Relaxed structures from a DFT study of an adatom of Na on free-standing monolayer 2H-WS2

They can include metastable forms and reference structures, such as a clean host or a free molecule. Learned potentials proposed many of the starting structures, and made any amorphous part.

A slab (NaS72W36, charge +1), relaxed in r2SCAN+rVV10:
109
Lattice="19.0199 0 0 -9.5099 16.4717 0 0 0 19" pbc="T T F"
S 0.005 1.832 6.864
S 3.172 1.832 6.861
S 6.34 1.831 6.859
S 9.509 1.831 6.861
S 12.677 1.832 6.863
S 15.851 1.833 6.871
S -1.582 4.575 6.863
S 1.588 4.575 6.862
S 4.756 4.576 6.859
S 7.925 4.575 6.859
S 11.093 4.575 6.861
S 14.263 4.575 6.862
S -3.17 7.319 6.859
S 0.002 7.32 6.859
S 3.171 7.32 6.859
S 6.34 7.32 6.859
S 9.509 7.32 6.859
S 12.679 7.32 6.858
S -4.755 10.065 6.858
S -1.584 10.065 6.858
S 1.586 10.065 6.859
S 4.756 10.064 6.861
S 7.924 10.064 6.86
S 11.094 10.065 6.858
S -6.34 12.812 6.859
S -3.169 12.812 6.858
S 0.002 12.812 6.86
S 3.172 12.809 6.863
S 6.341 12.807 6.864
S 9.509 12.809 6.862
S -7.923 15.558 6.862
S -4.754 15.558 6.859
S -1.585 15.557 6.859
S 1.584 15.558 6.862
S 4.754 15.555 6.872
S 7.928 15.555 6.871
W 0.009 0.005 8.429
W 3.173 0.001 8.424
W 6.34 0.001 8.422
W 9.507 0.001 8.424
W 12.672 0.005 8.429
W 15.851 0 8.425
W 1.59 2.748 8.428
W 4.757 2.747 8.423
W 7.924 2.746 8.423
W 11.091 2.747 8.427
W 14.257 2.75 8.429
W -1.575 2.75 8.429
W -3.17 5.49 8.425
W 0.003 5.492 8.425
W 3.173 5.491 8.424
W 6.341 5.49 8.423
W 9.508 5.491 8.423
W 12.677 5.492 8.424
W -4.756 8.235 8.421
W -1.584 8.236 8.422
W 1.586 8.235 8.423
W 4.756 8.234 8.423
W 7.925 8.233 8.423
W 11.094 8.235 8.422
W -6.34 10.98 8.421
W -3.17 10.981 8.421
W 0.001 10.98 8.422
W 3.17 10.978 8.424
W 6.341 10.976 8.427
W 9.511 10.977 8.424
W -7.924 13.726 8.424
W -4.754 13.726 8.422
W -1.585 13.727 8.422
W 1.586 13.726 8.425
W 4.756 13.716 8.429
W 7.925 13.717 8.429
S 0.009 1.834 9.993
S 3.176 1.831 9.988
S 6.341 1.831 9.986
S 9.505 1.831 9.987
S 12.672 1.835 9.992
S 15.851 1.844 9.987
S -1.581 4.583 9.989
S 1.589 4.58 9.988
S 4.757 4.576 9.987
S 7.924 4.576 9.986
S 11.092 4.579 9.987
S 14.261 4.583 9.988
S -3.17 7.322 9.985
S 0.001 7.323 9.986
S 3.171 7.321 9.986
S 6.341 7.319 9.986
S 9.51 7.32 9.986
S 12.679 7.323 9.985
S -4.754 10.066 9.984
S -1.585 10.066 9.984
S 1.584 10.064 9.986
S 4.754 10.061 9.988
S 7.927 10.06 9.988
S 11.097 10.063 9.985
S -6.337 12.81 9.985
S -3.169 12.811 9.984
S -0.001 12.81 9.985
S 3.166 12.804 9.989
S 6.341 12.801 9.992
S 9.516 12.804 9.988
S 4.745 15.55 9.986
S -7.916 15.555 9.988
S -4.752 15.556 9.986
S -1.587 15.556 9.986
S 1.577 15.556 9.988
S 7.937 15.55 9.987
Na 15.849 0.004 12.142

A slab (NaS72W36, charge +1), relaxed in r2SCAN+rVV10:
109
Lattice="19.0199 0 0 -9.5099 16.4717 0 0 0 19" pbc="T T F"
S 6.342 1.83 6.849
S 9.51 1.83 6.848
S 12.679 1.831 6.849
S -1.586 4.574 6.849
S 1.586 4.574 6.849
S 4.757 4.575 6.848
S 7.926 4.574 6.847
S 11.095 4.574 6.848
S 14.264 4.575 6.849
S -3.17 7.32 6.848
S 0 7.32 6.848
S 3.171 7.32 6.847
S 6.341 7.318 6.847
S 9.51 7.318 6.849
S 12.68 7.319 6.848
S -4.756 10.065 6.85
S -1.585 10.066 6.848
S 1.585 10.066 6.847
S 4.756 10.065 6.848
S 7.927 10.062 6.85
S -3.17 12.812 6.85
S 0 12.812 6.848
S 3.17 12.812 6.848
S 6.339 12.81 6.85
S -1.584 15.557 6.849
S 1.585 15.557 6.848
S 0.001 1.831 6.852
S 3.174 1.83 6.852
S 15.847 1.831 6.852
S 11.094 10.062 6.851
S -6.338 12.81 6.852
S 9.511 12.806 6.858
S -7.92 15.559 6.859
S -4.753 15.559 6.853
S 4.754 15.559 6.851
S 7.921 15.559 6.858
W 0 0.005 8.414
W 3.18 0.006 8.42
W 6.344 0.001 8.415
W 9.51 0.001 8.412
W 12.677 0.001 8.413
W 15.84 0.006 8.419
W -1.587 2.746 8.415
W 1.588 2.746 8.415
W 4.759 2.747 8.414
W 7.927 2.745 8.412
W 11.094 2.745 8.412
W 14.262 2.747 8.414
W -3.171 5.49 8.412
W 0 5.49 8.412
W 3.172 5.49 8.411
W 6.342 5.489 8.411
W 9.51 5.488 8.412
W 12.679 5.489 8.412
W -4.755 8.234 8.412
W -1.585 8.235 8.411
W 1.586 8.235 8.41
W 4.756 8.234 8.411
W 7.925 8.231 8.413
W 11.095 8.231 8.414
W -3.17 10.981 8.412
W 0 10.981 8.411
W 3.17 10.981 8.411
W 6.341 10.978 8.413
W 9.51 10.968 8.418
W 12.68 10.978 8.415
W -7.919 13.723 8.414
W -4.752 13.727 8.415
W -1.584 13.727 8.412
W 1.585 13.727 8.411
W 4.753 13.727 8.413
W 7.92 13.723 8.413
S 0.001 1.836 9.978
S 3.176 1.838 9.979
S 6.344 1.832 9.977
S 9.511 1.83 9.975
S 12.677 1.832 9.976
S 15.844 1.838 9.979
S -1.586 4.578 9.976
S 1.587 4.578 9.975
S 4.758 4.578 9.975
S 7.926 4.574 9.975
S 11.095 4.574 9.975
S 14.263 4.578 9.975
S -3.17 7.32 9.975
S 0 7.321 9.974
S 3.17 7.321 9.974
S 6.339 7.317 9.975
S 9.51 7.316 9.976
S 12.681 7.317 9.975
S -4.753 10.063 9.975
S -1.584 10.065 9.974
S 1.585 10.065 9.974
S 4.754 10.063 9.974
S 7.921 10.057 9.978
S 11.099 10.056 9.978
S -6.334 12.807 9.978
S -3.166 12.81 9.976
S 0.001 12.811 9.974
S 3.168 12.81 9.974
S 6.334 12.807 9.976
S 9.51 12.803 9.975
S -7.918 15.56 9.976
S -4.745 15.557 9.979
S -1.581 15.557 9.976
S 1.583 15.556 9.975
S 4.746 15.556 9.978
S 7.918 15.559 9.975
Na 9.512 14.646 12.153

A slab (NaS72W36, net moment 1 μB), relaxed in r2SCAN+rVV10:
109
Lattice="19.0199 0 0 -9.5099 16.4717 0 0 0 19" pbc="T T F"
S 0.001 1.833 6.911
S 3.175 1.831 6.909
S 6.344 1.829 6.907
S 9.512 1.83 6.906
S 12.679 1.829 6.907
S 15.847 1.831 6.909
S -1.585 4.574 6.908
S 1.587 4.574 6.908
S 4.758 4.575 6.907
S 7.926 4.573 6.906
S 11.096 4.573 6.905
S 14.265 4.575 6.906
S -3.168 7.319 6.906
S 0.002 7.32 6.906
S 3.171 7.319 6.906
S 6.342 7.317 6.907
S 9.512 7.318 6.907
S 12.681 7.317 6.907
S -4.753 10.064 6.908
S -1.584 10.064 6.906
S 1.587 10.064 6.906
S 4.756 10.064 6.908
S 7.925 10.06 6.91
S 11.097 10.06 6.911
S -6.336 12.808 6.91
S -3.167 12.81 6.909
S 0.001 12.81 6.906
S 3.17 12.81 6.909
S 6.338 12.808 6.911
S 9.512 12.804 6.917
S -7.917 15.557 6.919
S -4.749 15.558 6.91
S -1.583 15.556 6.907
S 1.585 15.555 6.907
S 4.752 15.558 6.91
S 7.919 15.558 6.919
W 0.001 0.008 8.469
W 3.186 0.008 8.474
W 6.347 0 8.47
W 9.511 0 8.468
W 12.676 0 8.47
W 15.836 0.008 8.473
W 1.59 2.746 8.471
W 4.76 2.746 8.469
W 7.928 2.744 8.467
W 11.095 2.745 8.467
W 14.263 2.746 8.469
W 17.432 2.747 8.47
W -3.17 5.491 8.467
W 0.001 5.49 8.467
W 3.172 5.491 8.467
W 6.342 5.488 8.467
W 9.512 5.488 8.467
W 12.68 5.488 8.467
W -4.753 8.232 8.468
W -1.584 8.234 8.467
W 1.586 8.234 8.467
W 4.756 8.232 8.468
W 7.926 8.229 8.469
W 11.097 8.229 8.469
W -6.336 10.977 8.471
W -3.168 10.978 8.468
W 0.001 10.98 8.467
W 3.171 10.978 8.468
W 6.339 10.977 8.471
W 9.511 10.964 8.473
W -7.916 13.719 8.469
W -4.751 13.725 8.471
W -1.582 13.726 8.468
W 1.584 13.725 8.468
W 4.752 13.726 8.471
W 7.919 13.718 8.469
S 0.001 1.838 10.03
S 3.178 1.839 10.032
S 6.346 1.831 10.03
S 9.512 1.83 10.028
S 12.676 1.831 10.029
S 15.845 1.838 10.032
S -1.586 4.578 10.028
S 1.588 4.578 10.029
S 4.758 4.578 10.028
S 7.926 4.574 10.028
S 11.096 4.573 10.028
S 14.265 4.577 10.028
S -3.168 7.319 10.028
S 0.002 7.321 10.027
S 3.17 7.319 10.028
S 6.34 7.315 10.028
S 9.512 7.315 10.029
S 12.682 7.316 10.029
S -4.75 10.061 10.029
S -1.583 10.063 10.028
S 1.585 10.063 10.028
S 4.753 10.061 10.029
S 7.92 10.054 10.031
S 11.101 10.054 10.031
S -6.332 12.806 10.032
S -3.164 12.808 10.029
S 0.001 12.809 10.028
S 3.166 12.808 10.029
S 6.334 12.805 10.032
S 9.512 12.795 10.024
S -7.911 15.561 10.023
S -4.742 15.557 10.031
S -1.58 15.555 10.029
S 1.583 15.554 10.029
S 4.745 15.557 10.032
S 7.912 15.562 10.022
Na 9.507 14.641 12.095

A slab (NaS72W36, net moment 1 μB), relaxed in r2SCAN+rVV10:
109
Lattice="19.0199 0 0 -9.5099 16.4717 0 0 0 19" pbc="T T F"
S 0.006 1.833 6.919
S 3.173 1.832 6.921
S 6.341 1.832 6.917
S 9.508 1.831 6.921
S 12.675 1.833 6.919
S 15.85 1.835 6.932
S -1.582 4.576 6.92
S 1.588 4.577 6.921
S 4.756 4.576 6.917
S 7.925 4.575 6.917
S 11.093 4.577 6.921
S 14.262 4.577 6.921
S -3.17 7.321 6.917
S 0.001 7.321 6.917
S 3.172 7.32 6.917
S 6.34 7.32 6.917
S 9.509 7.32 6.917
S 12.679 7.321 6.917
S -4.755 10.065 6.915
S -1.584 10.065 6.915
S 1.585 10.065 6.917
S 4.755 10.063 6.921
S 7.925 10.062 6.921
S 11.096 10.065 6.917
S -6.339 12.811 6.917
S -3.169 12.812 6.915
S 0.001 12.811 6.917
S 3.171 12.808 6.921
S 6.341 12.805 6.919
S 9.509 12.808 6.921
S -7.922 15.558 6.921
S -4.754 15.557 6.917
S -1.585 15.556 6.917
S 1.583 15.559 6.921
S 4.751 15.554 6.933
S 7.93 15.554 6.932
W 0.013 0.011 8.483
W 3.175 -0.001 8.48
W 6.34 0.002 8.478
W 9.506 -0.001 8.48
W 12.668 0.011 8.484
W 15.851 -0.001 8.481
W 1.588 2.747 8.483
W 4.759 2.747 8.479
W 7.922 2.747 8.48
W 11.093 2.746 8.483
W -1.568 2.75 8.483
W 14.249 2.751 8.483
W -3.17 5.493 8.48
W 0.002 5.495 8.48
W 3.174 5.493 8.479
W 6.341 5.49 8.479
W 9.507 5.492 8.48
W 12.679 5.495 8.48
W -4.754 8.237 8.477
W -1.585 8.237 8.477
W 1.587 8.235 8.478
W 4.755 8.232 8.48
W 7.925 8.231 8.48
W 11.094 8.235 8.478
W -6.338 10.98 8.477
W -3.169 10.981 8.476
W -0.001 10.981 8.477
W 3.168 10.977 8.48
W 6.34 10.978 8.484
W 9.513 10.977 8.48
W -7.922 13.724 8.48
W -4.754 13.726 8.477
W -1.585 13.725 8.477
W 1.583 13.725 8.48
W 4.759 13.71 8.484
W 7.922 13.71 8.484
S 0.01 1.836 10.048
S 3.177 1.831 10.04
S 6.34 1.83 10.04
S 9.504 1.83 10.041
S 12.671 1.835 10.048
S 15.851 1.851 10.035
S -1.581 4.583 10.041
S 1.589 4.581 10.04
S 4.757 4.576 10.041
S 7.924 4.576 10.041
S 11.092 4.581 10.041
S 14.261 4.584 10.041
S -3.17 7.324 10.038
S 0 7.324 10.039
S 3.171 7.32 10.04
S 6.34 7.319 10.041
S 9.51 7.32 10.04
S 12.68 7.324 10.039
S -4.754 10.066 10.037
S -1.585 10.066 10.037
S 1.582 10.064 10.039
S 4.752 10.06 10.04
S 7.928 10.059 10.041
S 11.099 10.064 10.039
S -6.336 12.809 10.038
S -3.169 12.811 10.037
S -0.003 12.809 10.038
S 3.166 12.803 10.041
S 6.341 12.8 10.048
S 9.515 12.803 10.041
S 4.738 15.546 10.035
S 7.943 15.546 10.035
S -7.915 15.556 10.04
S -4.752 15.555 10.039
S -1.588 15.554 10.039
S 1.577 15.556 10.041
Na 15.85 0.004 12.085

A slab (NaS72W36, charge +1), relaxed in HSE06:
109
Lattice="18.9535 0 0 -9.4768 16.4142 0 0 0 19" pbc="T T F"
S 0.003 1.825 6.863
S 3.16 1.826 6.858
S 6.318 1.825 6.855
S 9.477 1.825 6.858
S 12.633 1.825 6.863
S 15.795 1.826 6.871
S -1.577 4.559 6.86
S 1.581 4.56 6.858
S 4.739 4.56 6.855
S 7.897 4.56 6.855
S 11.055 4.559 6.857
S 14.213 4.559 6.86
S -3.159 7.294 6.855
S 0.002 7.295 6.855
S 3.16 7.295 6.856
S 6.317 7.295 6.855
S 9.475 7.294 6.854
S 12.634 7.295 6.854
S -4.739 10.03 6.852
S -1.578 10.031 6.853
S 1.581 10.03 6.856
S 4.739 10.03 6.859
S 7.896 10.03 6.858
S 11.055 10.03 6.854
S -6.319 12.767 6.855
S -3.158 12.768 6.853
S 0.002 12.768 6.856
S 3.161 12.766 6.861
S 6.318 12.764 6.863
S 9.475 12.765 6.86
S -7.897 15.504 6.86
S -4.738 15.504 6.855
S -1.579 15.504 6.855
S 1.58 15.504 6.861
S 4.737 15.501 6.872
S 7.899 15.501 6.871
W 0.008 0.005 8.424
W 3.162 0.001 8.416
W 6.318 0.001 8.413
W 9.474 0.001 8.416
W 12.628 0.005 8.424
W 15.795 0 8.421
W -1.571 2.74 8.424
W 1.584 2.738 8.42
W 4.74 2.737 8.415
W 7.896 2.737 8.415
W 11.052 2.738 8.42
W 14.207 2.74 8.423
W -3.159 5.472 8.417
W 0.003 5.474 8.417
W 3.161 5.473 8.415
W 6.318 5.472 8.414
W 9.475 5.472 8.414
W 12.633 5.474 8.416
W -4.739 8.207 8.412
W -1.579 8.207 8.413
W 1.581 8.207 8.414
W 4.739 8.206 8.416
W 7.897 8.205 8.415
W 11.055 8.206 8.412
W -6.318 10.942 8.412
W -3.159 10.943 8.411
W 0 10.942 8.413
W 3.158 10.94 8.418
W 6.318 10.938 8.421
W 9.477 10.939 8.416
W -7.896 13.678 8.417
W -4.737 13.679 8.412
W -1.58 13.679 8.413
W 1.579 13.679 8.418
W 4.739 13.669 8.424
W 7.898 13.669 8.424
S 0.01 1.829 9.981
S 3.165 1.825 9.975
S 6.318 1.824 9.973
S 9.471 1.825 9.975
S 12.627 1.829 9.981
S 15.795 1.837 9.976
S -1.576 4.569 9.977
S 1.584 4.565 9.976
S 4.74 4.561 9.973
S 7.896 4.56 9.973
S 11.053 4.564 9.975
S 14.211 4.569 9.976
S -3.159 7.299 9.971
S 0.001 7.299 9.973
S 3.159 7.295 9.973
S 6.318 7.293 9.974
S 9.477 7.295 9.972
S 12.635 7.299 9.971
S -4.738 10.031 9.969
S -1.58 10.031 9.97
S 1.577 10.029 9.973
S 4.737 10.025 9.976
S 7.9 10.025 9.975
S 11.059 10.028 9.971
S -6.314 12.764 9.971
S -3.159 12.766 9.97
S -0.003 12.765 9.972
S 3.153 12.759 9.978
S 6.319 12.756 9.982
S 9.484 12.759 9.976
S -7.887 15.5 9.976
S -4.735 15.501 9.972
S -1.583 15.502 9.972
S 1.57 15.501 9.977
S 4.728 15.496 9.977
S 7.909 15.496 9.976
Na 15.792 0.003 12.148

A slab (NaS72W36, charge +1), relaxed in HSE06:
109
Lattice="18.9535 0 0 -9.4768 16.4142 0 0 0 19" pbc="T T F"
S 0 1.823 6.849
S 3.161 1.823 6.848
S 6.318 1.824 6.842
S 9.477 1.824 6.839
S 12.636 1.824 6.843
S 15.792 1.822 6.849
S -1.58 4.557 6.842
S 1.58 4.557 6.842
S 4.74 4.559 6.841
S 7.898 4.559 6.839
S 11.056 4.559 6.84
S 14.214 4.559 6.841
S -3.16 7.294 6.838
S 0 7.294 6.837
S 3.16 7.295 6.839
S 6.319 7.295 6.841
S 9.477 7.295 6.843
S 12.634 7.295 6.841
S -4.741 10.031 6.842
S -1.581 10.032 6.837
S 1.581 10.032 6.838
S 4.741 10.031 6.843
S 7.9 10.03 6.849
S 11.054 10.03 6.849
S -6.318 12.767 6.849
S -3.16 12.769 6.842
S 0 12.768 6.838
S 3.161 12.769 6.843
S 6.318 12.767 6.85
S -4.738 15.505 6.848
S -1.579 15.504 6.84
S 1.58 15.504 6.841
S 4.739 15.505 6.849
S 9.477 12.762 6.859
S -7.894 15.504 6.859
S 7.893 15.504 6.859
W 0 0.006 8.41
W 3.168 0.006 8.413
W 6.321 0.001 8.403
W 9.477 0.001 8.399
W 12.632 0.001 8.403
W 15.785 0.005 8.414
W -1.581 2.737 8.406
W 1.582 2.737 8.406
W 4.742 2.738 8.403
W 7.899 2.736 8.399
W 11.055 2.736 8.399
W 14.212 2.738 8.403
W -3.16 5.472 8.398
W 0 5.472 8.398
W 3.16 5.472 8.399
W 6.319 5.471 8.399
W 9.477 5.47 8.399
W 12.635 5.471 8.399
W -4.738 8.206 8.398
W -1.58 8.207 8.395
W 1.58 8.207 8.395
W 4.739 8.206 8.399
W 7.897 8.203 8.404
W 11.057 8.203 8.403
W -6.317 10.94 8.406
W -3.159 10.943 8.398
W 0 10.943 8.395
W 3.159 10.943 8.399
W 6.317 10.94 8.407
W 9.477 10.932 8.414
W -7.892 13.676 8.41
W -4.736 13.679 8.406
W -1.578 13.679 8.398
W 1.578 13.679 8.399
W 4.736 13.68 8.407
W 7.892 13.676 8.41
S 0 1.833 9.965
S 3.165 1.834 9.965
S 6.323 1.826 9.96
S 9.477 1.824 9.957
S 12.631 1.827 9.961
S 15.789 1.834 9.966
S -1.58 4.566 9.959
S 1.58 4.565 9.959
S 4.74 4.563 9.958
S 7.898 4.559 9.958
S 11.056 4.559 9.958
S 14.214 4.564 9.958
S -3.158 7.296 9.955
S 0 7.297 9.954
S 3.158 7.296 9.956
S 6.315 7.292 9.959
S 9.477 7.29 9.961
S 12.638 7.292 9.958
S -4.734 10.027 9.959
S -1.578 10.03 9.954
S 1.578 10.03 9.955
S 4.734 10.027 9.959
S 7.892 10.02 9.966
S 11.062 10.02 9.966
S -6.309 12.762 9.965
S -3.153 12.765 9.958
S 0 12.765 9.956
S 3.153 12.765 9.959
S 6.309 12.762 9.966
S 9.477 12.759 9.966
S -7.89 15.506 9.965
S -4.726 15.503 9.965
S -1.575 15.502 9.958
S 1.575 15.502 9.959
S 4.726 15.503 9.966
S 7.891 15.506 9.966
Na 9.478 14.593 12.163

A slab (NaS72W36, net moment 1 μB), relaxed in HSE06:
109
Lattice="18.9535 0 0 -9.4768 16.4142 0 0 0 19" pbc="T T F"
S 0.006 1.827 6.918
S 3.162 1.825 6.918
S 6.318 1.825 6.915
S 9.474 1.825 6.918
S 12.63 1.827 6.917
S 15.795 1.83 6.931
S -1.576 4.56 6.919
S 1.582 4.561 6.919
S 4.739 4.56 6.915
S 7.897 4.559 6.915
S 11.054 4.561 6.918
S 14.212 4.561 6.919
S -3.159 7.296 6.915
S 0.001 7.296 6.914
S 3.161 7.294 6.915
S 6.318 7.295 6.915
S 9.476 7.294 6.915
S 12.635 7.296 6.915
S -4.739 10.03 6.913
S -1.579 10.03 6.913
S 1.579 10.03 6.914
S 4.738 10.028 6.918
S 7.898 10.028 6.918
S 11.057 10.03 6.915
S -6.317 12.766 6.915
S -3.158 12.767 6.913
S 0 12.766 6.915
S 3.159 12.763 6.919
S 6.318 12.759 6.918
S 9.477 12.763 6.919
S -7.894 15.504 6.919
S -4.737 15.502 6.915
S -1.58 15.502 6.915
S 1.577 15.504 6.919
S 4.733 15.499 6.931
S 7.903 15.499 6.931
W 0.014 0.011 8.477
W 3.164 -0.001 8.473
W 6.318 0.001 8.471
W 9.472 -0.001 8.473
W 12.622 0.011 8.477
W 15.795 0 8.475
W -1.562 2.742 8.477
W 1.583 2.737 8.477
W 4.742 2.738 8.472
W 7.894 2.737 8.472
W 11.054 2.737 8.476
W 14.199 2.742 8.477
W -3.158 5.474 8.474
W 0.002 5.476 8.473
W 3.163 5.473 8.472
W 6.318 5.471 8.472
W 9.474 5.473 8.472
W 12.634 5.476 8.473
W -4.738 8.208 8.47
W -1.579 8.208 8.47
W 1.581 8.206 8.471
W 4.739 8.203 8.472
W 7.898 8.203 8.472
W 11.055 8.206 8.471
W -6.316 10.942 8.47
W -3.158 10.943 8.469
W -0.001 10.942 8.47
W 3.156 10.939 8.473
W 6.318 10.939 8.477
W 9.48 10.939 8.473
W -7.894 13.676 8.474
W -4.737 13.678 8.47
W -1.58 13.678 8.47
W 1.577 13.677 8.474
W 4.742 13.661 8.477
W 7.895 13.661 8.477
S 0.011 1.83 10.037
S 3.167 1.824 10.029
S 6.318 1.824 10.029
S 9.47 1.824 10.029
S 12.625 1.83 10.036
S 15.795 1.845 10.022
S -1.575 4.568 10.03
S 1.584 4.566 10.029
S 4.74 4.56 10.029
S 7.897 4.56 10.029
S 11.053 4.566 10.029
S 14.211 4.569 10.029
S -3.159 7.3 10.027
S 0 7.299 10.028
S 3.16 7.295 10.029
S 6.318 7.294 10.029
S 9.477 7.295 10.029
S 12.636 7.299 10.028
S -4.738 10.031 10.026
S -1.58 10.031 10.026
S 1.577 10.029 10.028
S 4.735 10.024 10.029
S 7.901 10.024 10.029
S 11.06 10.029 10.028
S -6.313 12.764 10.027
S -3.158 12.766 10.026
S -0.004 12.764 10.027
S 3.153 12.758 10.029
S 6.318 12.754 10.036
S 9.483 12.758 10.03
S -7.887 15.501 10.029
S -4.735 15.5 10.028
S -1.582 15.5 10.028
S 1.57 15.501 10.03
S 4.721 15.492 10.022
S 7.915 15.492 10.023
Na 15.795 0 12.087

A slab (NaS72W36, net moment 1 μB), relaxed in HSE06:
109
Lattice="18.9535 0 0 -9.4768 16.4142 0 0 0 19" pbc="T T F"
S 0 1.828 6.91
S 3.162 1.827 6.909
S 6.32 1.824 6.906
S 9.477 1.825 6.905
S 12.633 1.825 6.907
S 15.79 1.825 6.909
S -1.581 4.561 6.907
S 1.58 4.56 6.907
S 4.74 4.56 6.906
S 7.897 4.56 6.905
S 11.056 4.559 6.905
S 14.215 4.561 6.906
S -3.159 7.295 6.905
S 0 7.296 6.904
S 3.158 7.295 6.905
S 6.318 7.293 6.906
S 9.478 7.293 6.907
S 12.635 7.294 6.906
S -4.738 10.03 6.907
S -1.58 10.031 6.904
S 1.579 10.03 6.904
S 4.739 10.03 6.907
S 7.896 10.026 6.909
S 11.056 10.026 6.91
S -6.315 12.765 6.909
S -3.158 12.766 6.907
S 0 12.767 6.904
S 3.157 12.767 6.907
S 6.314 12.764 6.91
S 9.478 12.76 6.917
S -7.891 15.504 6.917
S -4.734 15.505 6.91
S -1.579 15.504 6.905
S 1.578 15.502 6.906
S 4.735 15.505 6.909
S 7.89 15.506 6.918
W 0.001 0.009 8.463
W 3.172 0.008 8.468
W 6.323 0.002 8.463
W 9.477 0.001 8.461
W 12.631 0.001 8.464
W 15.779 0.008 8.468
W 1.582 2.739 8.465
W 4.743 2.738 8.464
W 7.899 2.736 8.462
W 11.055 2.737 8.462
W 14.212 2.739 8.464
W 17.37 2.738 8.465
W -3.16 5.473 8.462
W 0.001 5.473 8.462
W 3.16 5.473 8.462
W 6.319 5.471 8.462
W 9.477 5.47 8.462
W 12.635 5.471 8.462
W -4.738 8.205 8.462
W -1.58 8.207 8.46
W 1.579 8.207 8.46
W 4.737 8.206 8.462
W 7.897 8.202 8.464
W 11.057 8.201 8.464
W -6.316 10.941 8.465
W -3.158 10.942 8.461
W 0 10.943 8.46
W 3.158 10.941 8.461
W 6.316 10.939 8.465
W 9.475 10.927 8.468
W -7.889 13.674 8.463
W -4.735 13.678 8.465
W -1.578 13.679 8.461
W 1.577 13.679 8.461
W 4.734 13.681 8.465
W 7.89 13.673 8.463
S 0.001 1.833 10.019
S 3.165 1.834 10.021
S 6.322 1.825 10.019
S 9.477 1.825 10.018
S 12.631 1.827 10.019
S 15.788 1.833 10.021
S -1.581 4.565 10.018
S 1.58 4.564 10.018
S 4.741 4.563 10.018
S 7.897 4.559 10.018
S 11.056 4.558 10.018
S 14.214 4.563 10.018
S -3.158 7.295 10.017
S 0 7.297 10.016
S 3.157 7.296 10.017
S 6.316 7.291 10.018
S 9.478 7.29 10.019
S 12.637 7.292 10.018
S -4.734 10.028 10.018
S -1.579 10.031 10.016
S 1.578 10.03 10.016
S 4.735 10.028 10.018
S 7.891 10.02 10.021
S 11.061 10.02 10.02
S -6.311 12.763 10.021
S -3.154 12.764 10.018
S 0 12.766 10.017
S 3.153 12.765 10.017
S 6.31 12.761 10.019
S 9.478 12.754 10.012
S -7.886 15.508 10.013
S -4.726 15.503 10.02
S -1.576 15.503 10.018
S 1.575 15.501 10.018
S 4.727 15.503 10.021
S 7.885 15.51 10.011
Na 9.473 14.589 12.096

A slab (NaS72W36, charge -1), relaxed in r2SCAN+rVV10:
109
Lattice="19.0199 0 0 -9.5099 16.4717 0 0 0 19" pbc="T T F"
S 0.008 1.836 6.949
S 12.671 1.837 6.949
S 6.34 12.803 6.948
S 3.174 1.835 6.959
S 6.34 1.832 6.953
S 9.506 1.835 6.959
S 15.85 1.838 6.966
S -1.582 4.58 6.958
S 1.59 4.579 6.959
S 4.756 4.577 6.956
S 7.925 4.578 6.956
S 11.091 4.579 6.959
S 14.263 4.58 6.957
S -3.17 7.324 6.952
S 0.001 7.325 6.955
S 3.171 7.322 6.952
S 6.34 7.321 6.956
S 9.509 7.322 6.952
S 12.679 7.325 6.955
S -4.755 10.068 6.954
S -1.584 10.068 6.954
S 1.584 10.066 6.955
S 4.757 10.063 6.958
S 7.925 10.063 6.959
S 11.097 10.066 6.955
S -6.338 12.812 6.952
S -3.17 12.813 6.954
S -0.002 12.812 6.952
S 3.169 12.81 6.957
S 9.51 12.81 6.958
S -7.921 15.559 6.958
S -4.752 15.558 6.955
S -1.587 15.558 6.956
S 1.581 15.559 6.957
S 4.75 15.556 6.966
S 7.931 15.555 6.965
W 0.013 0.021 8.514
W 3.176 0.001 8.515
W 6.34 0.007 8.514
W 9.505 0.001 8.514
W 12.666 0.021 8.513
W 15.852 0.002 8.513
W -1.561 2.748 8.514
W 1.583 2.746 8.518
W 4.764 2.748 8.515
W 7.916 2.748 8.516
W 11.097 2.745 8.518
W 14.241 2.75 8.514
W -3.17 5.501 8.515
W 0.004 5.497 8.514
W 3.175 5.499 8.515
W 6.341 5.492 8.515
W 9.505 5.499 8.515
W 12.678 5.497 8.515
W -4.75 8.238 8.513
W -1.589 8.238 8.513
W 1.591 8.234 8.514
W 4.752 8.23 8.515
W 7.929 8.229 8.515
W 11.09 8.235 8.514
W -6.338 10.986 8.513
W -3.169 10.983 8.512
W -0.002 10.986 8.513
W 3.168 10.978 8.514
W 6.34 10.986 8.517
W 9.513 10.978 8.514
W -7.917 13.724 8.515
W -4.757 13.725 8.513
W -1.583 13.724 8.513
W 1.577 13.724 8.514
W 4.765 13.707 8.513
W 7.913 13.708 8.514
S 0.01 1.837 10.083
S 3.176 1.833 10.073
S 6.34 1.831 10.077
S 9.503 1.833 10.072
S 12.67 1.837 10.082
S 15.851 1.857 10.061
S -1.581 4.584 10.07
S 1.59 4.582 10.073
S 4.756 4.578 10.075
S 7.924 4.578 10.075
S 11.091 4.582 10.072
S 14.262 4.584 10.071
S -3.17 7.326 10.074
S 0 7.326 10.072
S 3.17 7.322 10.077
S 6.34 7.321 10.074
S 9.511 7.323 10.077
S 12.68 7.326 10.072
S -4.754 10.068 10.072
S -1.585 10.068 10.072
S 1.582 10.066 10.071
S 4.754 10.062 10.072
S 7.927 10.061 10.072
S 11.098 10.066 10.072
S -6.337 12.811 10.074
S -3.17 12.813 10.072
S -0.003 12.811 10.074
S 3.166 12.807 10.07
S 6.339 12.802 10.083
S 9.513 12.807 10.07
S 4.733 15.545 10.059
S 7.947 15.547 10.061
S -7.917 15.557 10.07
S -4.752 15.556 10.072
S -1.588 15.556 10.072
S 1.578 15.557 10.07
Na 6.327 16.468 12.052
